Relaxed structures from a DFT study of these cases:
- (cyclopentadienyl)trimethoxohafnium adsorbed on AlN(0001), with NH2 on three in four of the top Al atoms and NH3 on the rest
- the reaction N-H* + HfCp(OMe)3 → N-Hf(C5H5)(OMe)2* + MeOH (HfCp(OMe)3 = (cyclopentadienyl)trimethoxohafnium) on AlN(0001), with NH2 on three in four of the top Al atoms and NH3 on the rest
- the reaction N-H* + HfCp(OMe)3 → N-Hf(OMe)3* + CpH (HfCp(OMe)3 = (cyclopentadienyl)trimethoxohafnium) on AlN(0001), with NH2 on three in four of the top Al atoms and NH3 on the rest

They can include metastable forms and reference structures, such as a clean host or a free molecule. Learned potentials proposed many of the starting structures, and made any amorphous part.

A slab (Al48C8H50HfN60O3), relaxed in r2SCAN+rVV10 with the first 57 atoms held:
170
Lattice="10.7517 0 0 -5.3759 9.3113 0 0 0 32.5" pbc="T T F"
H 1.787 0.009 6
H -0.886 1.552 6
H 1.786 3.095 6
H 7.163 3.113 6
H 4.49 4.656 6
H 1.787 6.216 6
H 7.163 6.199 6
H -0.885 7.759 6
H 1.787 9.303 6
N 7.169 0.002 7.022
N 4.48 1.552 7.023
N 9.854 1.552 7.022
N 1.793 3.106 7.022
N 7.169 3.103 7.022
N -0.896 4.656 7.023
N 4.478 4.656 7.022
N -3.583 6.209 7.023
N 1.793 6.206 7.022
N -0.897 7.76 7.023
N 4.48 7.759 7.023
N -3.583 9.31 7.023
Al 3.621 0.063 7.587
Al 0.896 1.552 7.617
Al 6.199 1.552 7.587
Al 3.62 3.04 7.587
Al -1.755 3.167 7.587
Al 0.823 4.656 7.587
Al 6.272 4.656 7.617
Al -1.755 6.144 7.587
Al 3.62 6.271 7.587
Al 0.896 7.76 7.617
Al 6.199 7.759 7.587
Al 3.621 9.248 7.587
N 3.584 0 9.482
N 8.96 0 9.482
N 0.896 1.552 9.482
N 6.272 1.552 9.482
N -1.792 3.104 9.482
N 3.584 3.104 9.482
N 0.896 4.656 9.482
N 6.272 4.656 9.482
N -1.792 6.208 9.482
N 3.584 6.208 9.482
N -4.48 7.759 9.482
N 0.896 7.759 9.482
Al 1.792 0 10.07
Al 7.168 0 10.07
Al -0.896 1.552 10.07
Al 4.48 1.552 10.07
Al 1.792 3.104 10.07
Al 7.168 3.104 10.07
Al -0.896 4.656 10.07
Al 4.48 4.656 10.07
Al -3.584 6.208 10.07
Al 1.792 6.208 10.07
Al -0.896 7.759 10.07
Al 4.48 7.759 10.07
N 1.791 0.006 11.948
N -0.89 1.552 11.947
N 7.165 3.109 11.948
N 7.164 6.204 11.947
N -0.89 7.758 11.948
N 1.789 9.306 11.949
N 4.479 1.553 11.956
N 1.789 3.103 11.952
N -0.894 4.657 11.958
N 4.482 4.655 11.954
N 1.792 6.211 11.953
N 4.48 7.758 11.958
Al 8.957 0.006 12.558
Al 0.897 1.554 12.583
Al 6.277 1.552 12.557
Al 3.579 3.106 12.568
Al 8.957 3.098 12.556
Al 0.903 4.659 12.569
Al 6.27 4.657 12.583
Al -1.797 6.213 12.558
Al 3.582 6.203 12.57
Al -4.473 7.762 12.558
Al 0.897 7.758 12.584
Al -1.792 9.305 12.558
N 8.957 0.009 14.435
N 6.278 1.553 14.434
N 8.956 3.097 14.431
N -1.803 6.212 14.437
N -4.471 7.766 14.437
N -1.788 9.301 14.436
N 0.898 1.554 14.463
N 3.576 3.098 14.455
N 0.901 4.665 14.456
N 6.268 4.658 14.463
N 3.59 6.205 14.459
N 0.897 7.756 14.466
Al 4.486 1.544 14.976
Al -0.903 4.653 14.966
Al 4.484 7.771 14.971
Al 1.799 0.008 15.066
Al 7.167 0.004 15.074
Al -0.896 1.553 15.077
Al 1.782 3.106 15.093
Al 7.17 3.103 15.071
Al 4.478 4.642 15.086
Al 1.801 6.217 15.097
Al 7.157 6.21 15.072
Al -0.893 7.75 15.072
N 7.105 0.01 16.936
N 1.886 0.065 16.926
N 4.511 1.468 16.915
N 9.88 1.5 16.941
N 1.653 3.158 16.934
N 7.199 3.159 16.935
N 4.529 4.524 16.929
N -0.996 4.667 16.89
N 7.063 6.247 16.94
N 1.9 6.319 16.947
N -0.887 7.656 16.938
N 4.529 7.852 16.91
H 5.358 0.939 17.2
H 3.648 0.989 17.226
H 6.305 3.566 17.22
H -1.88 4.202 17.169
H -0.987 5.651 17.206
H 5.365 7.339 17.233
H 1.808 8.348 17.236
H 4.572 8.856 17.18
H 1.138 0.611 17.337
H -0.07 2.052 17.252
H 4.558 2.416 17.294
H -0.214 4.158 17.305
H 7.056 5.307 17.325
H 3.671 7.433 17.277
H -0.055 8.076 17.338
H -1.645 8.193 17.349
H 7.901 0.458 17.377
H 9.095 1.965 17.383
H 7.194 2.247 17.379
H 1.805 4.053 17.378
H 2.585 5.742 17.415
H -2.863 6.665 17.359
H -3.591 8.466 17.361
H 2.018 2.44 17.545
H 3.719 4.235 17.458
H 5.025 5.228 17.458
H 1.066 6.336 17.52
H -1.454 6.186 19.434
H 0.008 0.314 19.462
H -2.248 4.599 19.492
H 3.956 6.237 19.481
H 4.902 4.755 19.72
O 2.859 4.526 19.804
H -3.676 9.204 19.795
O 1.233 1.885 19.949
O -0.232 4.604 19.903
C -1.482 5.226 19.962
C 4.004 5.295 20.04
C 0.872 0.544 20.096
Hf 1.303 3.69 20.631
H -1.782 5.413 21.001
H 0.609 0.315 21.137
H 4.112 5.541 21.103
H 3.677 3.633 22.722
H 2.207 5.886 22.714
H 1.997 1.551 22.844
C 2.6 3.69 22.785
C 0.464 4.51 22.847
C 1.825 4.878 22.779
H -0.375 5.188 22.84
H -0.513 2.508 22.915
C 1.715 2.593 22.853
C 0.392 3.097 22.882

A slab (Al48C8H50HfN60O3), relaxed in r2SCAN+rVV10 with the first 57 atoms held:
170
Lattice="10.7517 0 0 -5.3759 9.3113 0 0 0 32.5" pbc="T T F"
H 1.787 0.009 6
H -0.886 1.552 6
H 1.786 3.095 6
H 7.163 3.113 6
H 4.49 4.656 6
H 1.787 6.216 6
H 7.163 6.199 6
H -0.885 7.759 6
H 1.787 9.303 6
N 7.169 0.002 7.022
N 4.48 1.552 7.023
N 9.854 1.552 7.022
N 1.793 3.106 7.022
N 7.169 3.103 7.022
N -0.896 4.656 7.023
N 4.478 4.656 7.022
N -3.583 6.209 7.023
N 1.793 6.206 7.022
N -0.897 7.76 7.023
N 4.48 7.759 7.023
N -3.583 9.31 7.023
Al 3.621 0.063 7.587
Al 0.896 1.552 7.617
Al 6.199 1.552 7.587
Al 3.62 3.04 7.587
Al -1.755 3.167 7.587
Al 0.823 4.656 7.587
Al 6.272 4.656 7.617
Al -1.755 6.144 7.587
Al 3.62 6.271 7.587
Al 0.896 7.76 7.617
Al 6.199 7.759 7.587
Al 3.621 9.248 7.587
N 3.584 0 9.482
N 8.96 0 9.482
N 0.896 1.552 9.482
N 6.272 1.552 9.482
N -1.792 3.104 9.482
N 3.584 3.104 9.482
N 0.896 4.656 9.482
N 6.272 4.656 9.482
N -1.792 6.208 9.482
N 3.584 6.208 9.482
N -4.48 7.759 9.482
N 0.896 7.759 9.482
Al 1.792 0 10.07
Al 7.168 0 10.07
Al -0.896 1.552 10.07
Al 4.48 1.552 10.07
Al 1.792 3.104 10.07
Al 7.168 3.104 10.07
Al -0.896 4.656 10.07
Al 4.48 4.656 10.07
Al -3.584 6.208 10.07
Al 1.792 6.208 10.07
Al -0.896 7.759 10.07
Al 4.48 7.759 10.07
N 1.79 0.007 11.946
N 1.787 3.103 11.95
N 1.794 6.213 11.949
N 7.162 6.204 11.946
N -0.889 7.758 11.946
N 7.164 -0.001 11.952
N -0.892 1.549 11.953
N 4.481 1.554 11.958
N 7.169 3.108 11.952
N -0.895 4.654 11.957
N 4.484 4.652 11.951
N 4.478 7.759 11.958
Al 8.953 0.003 12.569
Al 0.896 1.554 12.583
Al 6.279 1.556 12.569
Al 3.575 3.107 12.565
Al 8.96 3.097 12.567
Al 0.903 4.661 12.564
Al 6.272 4.654 12.581
Al -1.798 6.212 12.552
Al 3.585 6.199 12.566
Al -4.475 7.762 12.555
Al 0.898 7.759 12.581
Al -1.794 9.305 12.551
N 3.564 3.101 14.449
N 0.902 4.675 14.445
N -1.804 6.213 14.426
N 3.596 6.192 14.45
N -4.473 7.767 14.432
N -1.793 9.301 14.426
N 0.898 1.555 14.462
N 6.275 1.563 14.456
N -1.782 3.096 14.452
N 6.274 4.654 14.46
N 0.898 7.759 14.459
N 3.572 9.307 14.455
Al 4.472 1.546 14.966
Al -0.896 4.667 14.967
Al 4.485 7.753 14.976
Al 1.8 0.005 15.064
Al 7.153 0.001 15.095
Al 9.86 1.538 15.085
Al 1.768 3.116 15.088
Al 7.181 3.114 15.09
Al 4.487 4.632 15.078
Al 1.807 6.223 15.085
Al 7.161 6.213 15.064
Al -0.896 7.752 15.055
N 1.864 0.085 16.932
N 7.003 0.053 16.94
N 9.886 1.378 16.931
N 4.418 1.481 16.899
N 1.576 3.141 16.929
N 7.302 3.223 16.938
N 4.554 4.442 16.918
N -0.925 4.755 16.898
N 7.06 6.237 16.93
N 1.926 6.353 16.923
N -0.877 7.655 16.914
N 4.571 7.741 16.908
H 0.999 0.536 17.233
H 5.208 0.902 17.212
H 3.518 1.041 17.179
H 4.509 2.441 17.249
H -1.816 4.35 17.21
H 7.083 5.269 17.246
H -0.873 5.759 17.171
H 5.41 7.191 17.188
H 4.679 8.716 17.213
H -0.136 4.215 17.266
H 3.708 7.349 17.299
H -0.04 8.126 17.254
H 7.168 0.925 17.419
H 9.041 1.087 17.399
H 1.833 2.311 17.448
H 7.952 2.627 17.429
H 3.685 4.266 17.402
H 2.547 5.724 17.413
H -2.878 6.654 17.37
H -1.637 8.165 17.351
H -3.548 8.487 17.38
H -0.383 2.086 17.468
H 6.437 3.316 17.457
H 1.83 3.95 17.478
H 5.075 5.114 17.467
H 1.095 6.476 17.489
H 1.963 8.585 17.493
H 3.014 2.655 19.388
H -1.667 5.538 19.531
H 4.403 9.152 19.526
H 8.141 0.517 19.59
H 4.557 3.503 19.592
H -1.501 7.298 19.588
O 2.874 4.677 19.734
C 3.52 3.453 19.942
O 0.223 6.24 19.93
O 2.895 7.797 19.86
C -1.162 6.364 20.044
C 3.431 9.073 20.025
Hf 2.036 6.218 20.582
H 3.525 3.177 21.003
H 8.946 0.007 21.086
H -1.475 6.354 21.096
H 4.162 5 22.585
H 1.719 3.88 22.676
C 1.937 4.936 22.735
C 3.225 5.527 22.687
H 3.86 7.656 22.725
C 0.986 5.975 22.845
C 3.066 6.926 22.762
C 1.68 7.208 22.849
H -0.086 5.85 22.885
H 1.232 8.19 22.9

A slab (Al48C8H50HfN60O3), relaxed in r2SCAN+rVV10 with the first 57 atoms held:
170
Lattice="10.7517 0 0 -5.3759 9.3113 0 0 0 32.5" pbc="T T F"
H 1.787 0.009 6
H -0.886 1.552 6
H 1.786 3.095 6
H 7.163 3.113 6
H 4.49 4.656 6
H 1.787 6.216 6
H 7.163 6.199 6
H -0.885 7.759 6
H 1.787 9.303 6
N 7.169 0.002 7.022
N 4.48 1.552 7.023
N 9.854 1.552 7.022
N 1.793 3.106 7.022
N 7.169 3.103 7.022
N -0.896 4.656 7.023
N 4.478 4.656 7.022
N -3.583 6.209 7.023
N 1.793 6.206 7.022
N -0.897 7.76 7.023
N 4.48 7.759 7.023
N -3.583 9.31 7.023
Al 3.621 0.063 7.587
Al 0.896 1.552 7.617
Al 6.199 1.552 7.587
Al 3.62 3.04 7.587
Al -1.755 3.167 7.587
Al 0.823 4.656 7.587
Al 6.272 4.656 7.617
Al -1.755 6.144 7.587
Al 3.62 6.271 7.587
Al 0.896 7.76 7.617
Al 6.199 7.759 7.587
Al 3.621 9.248 7.587
N 3.584 0 9.482
N 8.96 0 9.482
N 0.896 1.552 9.482
N 6.272 1.552 9.482
N -1.792 3.104 9.482
N 3.584 3.104 9.482
N 0.896 4.656 9.482
N 6.272 4.656 9.482
N -1.792 6.208 9.482
N 3.584 6.208 9.482
N -4.48 7.759 9.482
N 0.896 7.759 9.482
Al 1.792 0 10.07
Al 7.168 0 10.07
Al -0.896 1.552 10.07
Al 4.48 1.552 10.07
Al 1.792 3.104 10.07
Al 7.168 3.104 10.07
Al -0.896 4.656 10.07
Al 4.48 4.656 10.07
Al -3.584 6.208 10.07
Al 1.792 6.208 10.07
Al -0.896 7.759 10.07
Al 4.48 7.759 10.07
N 1.79 0.007 11.946
N 7.162 6.204 11.945
N -0.889 7.756 11.945
N -0.893 1.548 11.952
N 4.481 1.554 11.958
N 1.786 3.103 11.95
N 7.168 3.108 11.951
N -0.895 4.655 11.958
N 4.482 4.653 11.952
N 1.794 6.213 11.952
N 4.477 7.76 11.958
N 1.788 9.309 11.953
Al 8.954 0.002 12.57
Al 0.895 1.554 12.581
Al 6.278 1.555 12.566
Al 3.575 3.107 12.566
Al 8.96 3.097 12.564
Al 0.903 4.662 12.566
Al 6.271 4.655 12.579
Al -1.799 6.212 12.553
Al 3.586 6.201 12.57
Al -4.476 7.763 12.553
Al 0.898 7.759 12.584
Al -1.792 9.304 12.551
N -1.783 3.096 14.447
N -1.806 6.213 14.428
N -4.474 7.768 14.427
N -1.787 9.297 14.425
N 0.895 1.554 14.459
N 6.275 1.563 14.451
N 3.563 3.099 14.451
N 0.902 4.675 14.451
N 6.272 4.655 14.456
N 3.597 6.196 14.456
N 0.897 7.757 14.465
N 3.571 9.308 14.457
Al 4.474 1.544 14.967
Al -0.899 4.665 14.962
Al 4.488 7.76 14.985
Al 1.802 0.002 15.057
Al 7.153 0.005 15.093
Al 9.857 1.539 15.089
Al 1.767 3.11 15.085
Al 7.179 3.115 15.081
Al 4.489 4.633 15.082
Al 1.81 6.223 15.09
Al 7.156 6.215 15.061
Al -0.898 7.748 15.063
N 6.997 0.036 16.939
N 1.881 0.119 16.908
N 9.883 1.403 16.932
N 4.422 1.467 16.899
N 1.572 3.175 16.929
N 7.293 3.222 16.93
N 4.524 4.424 16.917
N -0.951 4.746 16.893
N 7.03 6.235 16.922
N 1.94 6.348 16.933
N -0.88 7.642 16.932
N 4.6 7.749 16.914
H 1.042 0.616 17.204
H 5.208 0.882 17.21
H 3.51 1.029 17.162
H -1.849 4.338 17.188
H 7.048 5.267 17.238
H -0.9 5.748 17.169
H 5.434 7.181 17.183
H 4.735 8.71 17.245
H 4.518 2.421 17.261
H 3.644 4.144 17.328
H -0.173 4.199 17.27
H 3.747 7.365 17.323
H -0.047 8.136 17.253
H 9.074 1.074 17.437
H 7.921 2.586 17.4
H 6.413 3.296 17.428
H 1.774 4.057 17.381
H 2.624 5.776 17.408
H -2.935 6.672 17.386
H -1.644 8.155 17.358
H 1.962 8.536 17.44
H -3.541 8.572 17.446
H 7.196 0.876 17.459
H -0.375 2.108 17.464
H 1.893 2.418 17.518
H 4.967 5.082 17.546
H 1.127 6.455 17.525
H 7.705 4.344 19.153
H -1.657 6.643 19.314
H 0.554 1.058 19.45
H 2.955 4.819 19.576
H 2.264 0.712 19.755
H 4.328 3.708 19.754
O 4.787 5.721 19.81
O -4.373 8.391 19.76
C 1.24 0.435 20.033
C 3.911 4.666 20.092
C 7.904 4.906 20.055
C -2.123 6.119 20.139
Hf 6.239 6.691 20.678
H 1.088 0.658 21.096
H 3.698 4.594 21.166
C 7.459 4.57 21.358
C -2.126 6.536 21.493
H 6.865 3.707 21.621
H -1.665 7.433 21.88
C -2.843 5.574 22.243
O 5.426 7.229 22.334
H -3.038 5.616 23.304
C 5.334 7.362 23.717
H 4.734 8.241 23.973
H 4.857 6.483 24.163
H 6.325 7.483 24.173

A slab (Al48C8H50HfN60O3), relaxed in r2SCAN+rVV10 with the first 57 atoms held:
170
Lattice="10.7517 0 0 -5.3759 9.3113 0 0 0 32.5" pbc="T T F"
H 1.787 0.009 6
H -0.886 1.552 6
H 1.786 3.095 6
H 7.163 3.113 6
H 4.49 4.656 6
H 1.787 6.216 6
H 7.163 6.199 6
H -0.885 7.759 6
H 1.787 9.303 6
N 7.169 0.002 7.022
N 4.48 1.552 7.023
N 9.854 1.552 7.022
N 1.793 3.106 7.022
N 7.169 3.103 7.022
N -0.896 4.656 7.023
N 4.478 4.656 7.022
N -3.583 6.209 7.023
N 1.793 6.206 7.022
N -0.897 7.76 7.023
N 4.48 7.759 7.023
N -3.583 9.31 7.023
Al 3.621 0.063 7.587
Al 0.896 1.552 7.617
Al 6.199 1.552 7.587
Al 3.62 3.04 7.587
Al -1.755 3.167 7.587
Al 0.823 4.656 7.587
Al 6.272 4.656 7.617
Al -1.755 6.144 7.587
Al 3.62 6.271 7.587
Al 0.896 7.76 7.617
Al 6.199 7.759 7.587
Al 3.621 9.248 7.587
N 3.584 0 9.482
N 8.96 0 9.482
N 0.896 1.552 9.482
N 6.272 1.552 9.482
N -1.792 3.104 9.482
N 3.584 3.104 9.482
N 0.896 4.656 9.482
N 6.272 4.656 9.482
N -1.792 6.208 9.482
N 3.584 6.208 9.482
N -4.48 7.759 9.482
N 0.896 7.759 9.482
Al 1.792 0 10.07
Al 7.168 0 10.07
Al -0.896 1.552 10.07
Al 4.48 1.552 10.07
Al 1.792 3.104 10.07
Al 7.168 3.104 10.07
Al -0.896 4.656 10.07
Al 4.48 4.656 10.07
Al -3.584 6.208 10.07
Al 1.792 6.208 10.07
Al -0.896 7.759 10.07
Al 4.48 7.759 10.07
N 1.791 0.006 11.948
N -0.889 1.552 11.948
N 7.164 3.109 11.948
N 7.164 6.204 11.947
N -0.891 7.758 11.948
N 1.788 9.306 11.948
N 4.478 1.553 11.957
N 1.79 3.103 11.953
N -0.894 4.657 11.957
N 4.482 4.654 11.953
N 1.792 6.21 11.953
N 4.48 7.758 11.956
Al 8.957 0.005 12.554
Al 0.898 1.554 12.584
Al 6.276 1.552 12.558
Al 3.579 3.107 12.572
Al 8.957 3.099 12.556
Al 0.901 4.657 12.571
Al 6.27 4.657 12.582
Al -1.797 6.212 12.56
Al 3.583 6.201 12.569
Al -4.473 7.761 12.557
Al 0.896 7.758 12.582
Al -1.792 9.305 12.559
N 8.957 0.007 14.43
N 6.277 1.551 14.435
N 8.955 3.099 14.432
N -1.802 6.211 14.439
N -4.471 7.765 14.434
N -1.788 9.301 14.438
N 0.899 1.555 14.464
N 3.576 3.101 14.461
N 0.897 4.662 14.459
N 6.268 4.659 14.462
N 3.59 6.204 14.455
N 0.896 7.756 14.462
Al 4.485 1.545 14.983
Al -0.907 4.654 14.974
Al 4.484 7.77 14.968
Al 1.799 0.006 15.066
Al 7.168 0.002 15.069
Al 9.854 1.551 15.068
Al 1.783 3.107 15.102
Al 7.168 3.104 15.068
Al 4.482 4.645 15.094
Al 1.8 6.215 15.086
Al 7.157 6.209 15.072
Al -0.892 7.75 15.073
N 1.876 0.057 16.925
N 4.513 1.455 16.92
N 9.876 1.504 16.932
N 1.653 3.141 16.945
N 7.202 3.145 16.93
N 4.525 4.528 16.934
N -0.993 4.663 16.914
N 7.066 6.244 16.939
N 1.901 6.311 16.932
N -0.874 7.648 16.938
N 4.536 7.838 16.906
N 1.745 9.307 16.932
H 5.352 0.915 17.199
H 3.65 0.981 17.238
H -0.07 2.064 17.219
H 6.315 3.554 17.233
H -1.875 4.195 17.195
H -0.976 5.649 17.228
H 5.379 7.327 17.218
H 1.831 8.329 17.218
H 4.573 8.835 17.19
H 1.105 0.576 17.328
H 4.576 2.388 17.33
H -0.197 4.142 17.29
H 7.034 5.307 17.328
H 3.687 7.406 17.277
H -0.043 8.077 17.331
H 7.924 0.441 17.362
H 9.091 1.983 17.361
H 7.189 2.224 17.352
H 1.79 4.013 17.436
H 3.718 4.205 17.447
H 2.579 5.716 17.389
H -2.858 6.648 17.366
H -1.634 8.166 17.367
H -3.577 8.453 17.355
H 1.987 2.398 17.545
H 5.011 5.206 17.504
H 1.062 6.333 17.497
H 6.358 1.042 19.402
H 0.163 1.183 19.462
H 2.625 6.823 19.524
H 4.356 6.437 19.555
H 7.036 2.65 19.715
H -3.944 9.303 19.794
O 3.079 4.847 19.867
O 1.996 1.959 19.969
O 5.017 2.464 20.036
C 3.386 6.205 20.012
C 1.026 0.962 20.1
C 6.301 1.916 20.061
Hf 3.344 3.114 20.724
H 0.68 0.882 21.139
H 6.575 1.6 21.076
H 3.436 6.495 21.07
H 1.026 2.753 22.841
H 2.116 5.197 22.761
C 2.081 2.978 22.893
C 4.064 4.12 22.903
C 2.656 4.266 22.852
H 4.788 4.921 22.871
H 3.018 0.957 23.001
C 3.132 2.03 22.974
H 5.341 2.3 23.024
C 4.355 2.738 22.988

A slab (Al48C8H50HfN60O3), relaxed in r2SCAN+rVV10 with the first 57 atoms held:
170
Lattice="10.7517 0 0 -5.3759 9.3113 0 0 0 32.5" pbc="T T F"
H 1.787 0.009 6
H -0.886 1.552 6
H 1.786 3.095 6
H 7.163 3.113 6
H 4.49 4.656 6
H 1.787 6.216 6
H 7.163 6.199 6
H -0.885 7.759 6
H 1.787 9.303 6
N 7.169 0.002 7.022
N 4.48 1.552 7.023
N 9.854 1.552 7.022
N 1.793 3.106 7.022
N 7.169 3.103 7.022
N -0.896 4.656 7.023
N 4.478 4.656 7.022
N -3.583 6.209 7.023
N 1.793 6.206 7.022
N -0.897 7.76 7.023
N 4.48 7.759 7.023
N -3.583 9.31 7.023
Al 3.621 0.063 7.587
Al 0.896 1.552 7.617
Al 6.199 1.552 7.587
Al 3.62 3.04 7.587
Al -1.755 3.167 7.587
Al 0.823 4.656 7.587
Al 6.272 4.656 7.617
Al -1.755 6.144 7.587
Al 3.62 6.271 7.587
Al 0.896 7.76 7.617
Al 6.199 7.759 7.587
Al 3.621 9.248 7.587
N 3.584 0 9.482
N 8.96 0 9.482
N 0.896 1.552 9.482
N 6.272 1.552 9.482
N -1.792 3.104 9.482
N 3.584 3.104 9.482
N 0.896 4.656 9.482
N 6.272 4.656 9.482
N -1.792 6.208 9.482
N 3.584 6.208 9.482
N -4.48 7.759 9.482
N 0.896 7.759 9.482
Al 1.792 0 10.07
Al 7.168 0 10.07
Al -0.896 1.552 10.07
Al 4.48 1.552 10.07
Al 1.792 3.104 10.07
Al 7.168 3.104 10.07
Al -0.896 4.656 10.07
Al 4.48 4.656 10.07
Al -3.584 6.208 10.07
Al 1.792 6.208 10.07
Al -0.896 7.759 10.07
Al 4.48 7.759 10.07
N 1.791 0.007 11.946
N 7.169 3.109 11.949
N 7.163 6.204 11.947
N -0.889 7.756 11.947
N 1.787 9.308 11.949
N -0.891 1.549 11.95
N 4.48 1.553 11.957
N 1.787 3.104 11.952
N -0.894 4.655 11.958
N 4.483 4.653 11.951
N 1.793 6.212 11.953
N 4.478 7.759 11.958
Al 8.953 0.005 12.563
Al 0.896 1.554 12.584
Al 6.279 1.556 12.561
Al 3.576 3.107 12.565
Al 8.961 3.097 12.564
Al 0.902 4.661 12.571
Al 6.272 4.654 12.58
Al -1.797 6.211 12.558
Al 3.584 6.2 12.566
Al -4.473 7.763 12.554
Al 0.897 7.759 12.585
Al -1.792 9.303 12.553
N 8.946 0 14.444
N 6.276 1.564 14.441
N -1.784 3.094 14.445
N 3.569 3.1 14.449
N -1.804 6.209 14.435
N -4.471 7.77 14.429
N -1.788 9.297 14.429
N 0.899 1.554 14.464
N 0.9 4.672 14.46
N 6.271 4.654 14.459
N 3.595 6.196 14.454
N 0.898 7.759 14.466
Al 4.479 1.544 14.962
Al -0.903 4.657 14.979
Al 4.486 7.764 14.964
Al 1.803 0.006 15.068
Al 7.155 0.012 15.086
Al 9.855 1.538 15.087
Al 1.775 3.109 15.088
Al 7.182 3.109 15.083
Al 4.487 4.635 15.076
Al 1.807 6.224 15.089
Al 7.155 6.213 15.064
Al -0.896 7.747 15.069
N 7.002 0.025 16.932
N 1.898 0.09 16.931
N -0.807 1.416 16.925
N 4.459 1.466 16.892
N 1.629 3.167 16.934
N 7.261 3.229 16.924
N 4.527 4.466 16.926
N -0.966 4.723 16.913
N 7.029 6.243 16.926
N 1.931 6.355 16.938
N -0.863 7.637 16.935
N 4.569 7.803 16.894
H 5.284 0.91 17.175
H 3.574 1.001 17.183
H -1.866 4.319 17.215
H -0.909 5.724 17.192
H 5.407 7.261 17.185
H 4.661 8.799 17.162
H 1.063 0.568 17.265
H -0.166 2.093 17.329
H 4.527 2.418 17.259
H -0.2 4.177 17.308
H 7.053 5.28 17.26
H 3.706 7.413 17.28
H -0.041 8.146 17.257
H 1.924 8.46 17.35
H 6.365 3.395 17.367
H 1.76 4.053 17.401
H 3.646 4.224 17.36
H 2.587 5.758 17.419
H -2.925 6.67 17.381
H -1.633 8.122 17.382
H -3.525 8.498 17.389
H 7.351 0.783 17.498
H 9.152 1.353 17.545
H 1.967 2.423 17.528
H 7.805 2.604 17.499
H 4.99 5.179 17.475
H 1.095 6.449 17.502
H 5.055 3.529 19.144
H -1.684 6.194 19.407
H 4.352 9.25 19.428
O 8.364 1.462 19.637
H 2.656 8.731 19.558
H 5.368 0.909 19.672
H -3.409 6.317 19.791
C 8.772 0.144 19.922
C 5.225 3.088 20.117
C -2.455 5.893 20.125
O -2.53 4.5 20.202
C 5.379 1.709 20.399
Hf 7.598 2.804 20.851
H 3.532 9.3 21
H -2.199 6.323 21.101
C 5.335 3.799 21.34
H 5.275 4.871 21.455
C 5.606 1.57 21.787
H 5.784 0.643 22.312
C 5.573 2.863 22.369
O 8.596 2.467 22.462
H 5.727 3.092 23.413
C 8.718 2.139 23.809
H 9.469 1.354 23.942
H 7.768 1.776 24.221
H -1.718 3.011 24.392
